Relaxed structures: Im-3m V(100) on I4/mmm Sr2TiO4(001)

8 cells of V(100) on 5 of Sr2TiO4(001), with [011] along [2-10]; the film is strained by +3.0% and +3.0% in the plane and −2.8% along its normal. The learned potential PET-MAD placed the film on the substrate, for up to three pairs of terminations. DFT then relaxed up to 6 Å on each side of the interface, with the rest of the substrate held and the rest of the film rigid, and the same atoms of each slab alone.

The interface (O60Sr30Ti15V64), relaxed in r2SCAN+rVV10:
169
Lattice="3.8813 7.7626 0 -7.7626 3.8813 0 0 0 43.2" pbc="T T F"
O -3.888 3.88 7.295
O -0.007 3.88 7.295
O -3.888 7.762 7.295
O -0.007 7.762 7.295
O 3.874 7.762 7.295
Sr -1.936 1.946 7.461
Sr -5.817 5.828 7.461
Sr -1.936 5.828 7.461
Sr 1.946 5.828 7.461
Sr -1.936 9.709 7.461
Ti 0.002 0.004 9.235
O -3.884 1.941 9.247
O -0.003 1.942 9.247
O -5.825 3.882 9.249
Ti -3.879 3.885 9.235
O -1.944 3.882 9.249
Ti 0.002 3.885 9.235
O 1.937 3.883 9.249
O -3.884 5.823 9.247
O -0.003 5.823 9.247
Ti -3.879 7.767 9.235
O -1.944 7.764 9.249
Ti 0.002 7.767 9.235
O 1.937 7.764 9.249
O -3.884 9.704 9.247
Sr -1.939 1.944 11.093
Sr -5.82 5.825 11.093
Sr -1.939 5.825 11.093
Sr 1.942 5.825 11.093
Sr -1.939 9.706 11.093
O -3.886 3.882 11.248
O -0.005 3.882 11.248
O -3.886 7.764 11.248
O -0.005 7.763 11.248
O 3.876 7.763 11.248
O -1.941 1.941 13.561
O -5.822 5.822 13.561
O -1.941 5.822 13.561
O 1.941 5.822 13.561
O -1.941 9.703 13.561
Sr 0 0 13.72
Sr -3.881 3.881 13.72
Sr 0 3.881 13.72
Sr -3.881 7.763 13.72
Sr 0 7.763 13.72
O -3.881 1.941 15.551
Ti -1.941 1.941 15.551
O 0 1.941 15.551
O -5.822 3.881 15.551
O -1.941 3.881 15.551
O 1.941 3.881 15.551
Ti -5.822 5.822 15.551
O -3.881 5.822 15.551
Ti -1.941 5.822 15.551
O 0 5.822 15.551
Ti 1.941 5.822 15.551
O -1.941 7.763 15.551
O 1.941 7.763 15.551
O -3.881 9.703 15.551
Ti -1.941 9.703 15.551
Sr 0 0 17.381
Sr -3.881 3.881 17.381
Sr 0 3.881 17.381
Sr -3.881 7.763 17.381
Sr 0 7.763 17.381
O -1.941 1.941 17.54
O -5.822 5.822 17.54
O -1.941 5.822 17.54
O 1.941 5.822 17.54
O -1.941 9.703 17.54
O -3.826 3.932 19.83
O 3.83 7.711 19.835
O -3.884 7.769 19.809
O 0.022 3.933 19.899
O -0.015 7.712 19.9
Sr -1.938 1.938 20.022
Sr -5.857 5.817 19.993
Sr -1.88 5.794 20.018
Sr 1.884 5.851 20.021
Sr -1.911 9.711 19.994
Ti -3.881 7.766 21.638
O -5.819 3.881 21.744
Ti -3.863 3.893 21.742
O -0.009 1.914 21.783
O -3.87 1.97 21.785
Ti 3.864 7.752 21.756
O -1.933 3.893 21.903
Ti 0.008 3.87 21.864
O -3.869 5.855 21.852
O -5.787 7.761 21.912
O -1.974 7.768 21.902
Ti -0.006 7.775 21.865
O 1.935 7.752 21.913
O -3.894 9.672 21.863
O 0 5.822 22.028
Sr -5.833 5.724 23.503
Sr -1.923 9.803 23.511
Sr -1.943 1.948 23.629
Sr -2.013 5.834 23.637
Sr 2.001 5.812 23.657
O 0.032 3.595 23.936
O -3.979 3.959 23.901
O -0.042 8.044 23.936
O -3.764 11.578 23.895
O -3.861 7.757 24.374
V 0.002 3.055 25.781
V -4.148 4.109 25.795
V 0.032 8.57 25.788
V -3.583 11.443 25.794
V -5.03 7.478 25.972
V -2.664 8.028 25.969
V -1.413 5.246 26.545
V 1.513 6.439 26.573
V -6.193 5.361 27.116
V -1.491 10.174 27.12
V -1.375 0.734 27.234
V -2.413 3.198 27.242
V -3.437 6.26 27.424
V -4.231 9.274 27.426
V 0.672 4.384 27.54
V -0.6 7.271 27.558
V -4.356 4.293 28.688
V -3.304 11.257 28.687
V -0.417 2.427 28.75
V -5.247 7.215 28.834
V -2.427 8.339 28.842
V 0.52 9.243 28.752
V -1.455 5.281 28.972
V 1.557 6.388 28.979
V -2.397 3.352 30.239
V -6.25 5.291 30.208
V 2.503 8.316 30.241
V -1.402 10.258 30.205
V 0.547 4.338 30.336
V -3.378 6.317 30.285
V -0.437 7.326 30.341
V -4.275 9.233 30.281
V -0.428 2.436 31.684
V -4.309 4.376 31.684
V -1.398 5.346 31.684
V 1.513 6.317 31.684
V -5.279 7.287 31.684
V -2.368 8.258 31.684
V 0.543 9.228 31.684
V -3.339 11.169 31.684
V -2.369 3.407 33.166
V 0.542 4.377 33.166
V -6.251 5.348 33.166
V -3.34 6.318 33.166
V -0.429 7.288 33.166
V 2.482 8.259 33.166
V -4.31 9.229 33.166
V -1.399 10.199 33.166
V -0.429 2.437 34.631
V -4.311 4.378 34.631
V -1.4 5.348 34.631
V 1.511 6.319 34.631
V -5.281 7.289 34.631
V -2.37 8.259 34.631
V 0.541 9.23 34.631
V -3.34 11.17 34.631
V -2.37 3.406 35.889
V 0.541 4.377 35.889
V -6.251 5.347 35.889
V -3.34 6.317 35.889
V -0.429 7.287 35.889
V 2.482 8.258 35.889
V -4.311 9.228 35.889
V -1.4 10.198 35.889

The strained slab of Im-3m V(100) alone (V64), relaxed in r2SCAN+rVV10:
64
Lattice="3.8813 7.7626 0 -7.7626 3.8813 0 0 0 23.04" pbc="T T F"
V -0.391 2.468 6.636
V -4.272 4.409 6.636
V -1.361 5.379 6.636
V 1.55 6.349 6.636
V -5.242 7.32 6.636
V -2.331 8.29 6.636
V 0.58 9.26 6.636
V -3.302 11.201 6.636
V -2.331 3.439 7.867
V 0.58 4.409 7.867
V -6.212 5.38 7.867
V -3.301 6.35 7.867
V -0.39 7.32 7.867
V 2.521 8.29 7.867
V -4.271 9.261 7.867
V -1.36 10.231 7.867
V -0.389 2.469 9.338
V -4.271 4.409 9.338
V -1.36 5.38 9.338
V 1.551 6.35 9.338
V -5.241 7.32 9.338
V -2.33 8.291 9.338
V 0.581 9.261 9.338
V -3.3 11.202 9.338
V -2.329 3.439 10.813
V 0.582 4.409 10.813
V -6.21 5.38 10.813
V -3.299 6.35 10.813
V -0.388 7.32 10.813
V 2.523 8.291 10.813
V -4.27 9.261 10.813
V -1.359 10.231 10.813
V -0.388 2.469 12.217
V -4.269 4.409 12.217
V -1.359 5.38 12.217
V 1.552 6.35 12.217
V -5.24 7.32 12.217
V -2.329 8.291 12.217
V 0.582 9.261 12.217
V -3.299 11.202 12.217
V -2.33 3.44 13.699
V 0.581 4.41 13.699
V -6.211 5.381 13.699
V -3.3 6.351 13.699
V -0.389 7.322 13.699
V 2.522 8.292 13.699
V -4.27 9.262 13.699
V -1.359 10.232 13.699
V -0.39 2.471 15.164
V -4.271 4.411 15.164
V -1.36 5.382 15.164
V 1.551 6.352 15.164
V -5.241 7.322 15.164
V -2.33 8.293 15.164
V 0.581 9.263 15.164
V -3.301 11.204 15.164
V -2.33 3.439 16.422
V 0.581 4.41 16.422
V -6.212 5.38 16.422
V -3.301 6.35 16.422
V -0.39 7.321 16.422
V 2.521 8.291 16.422
V -4.271 9.261 16.422
V -1.36 10.232 16.422
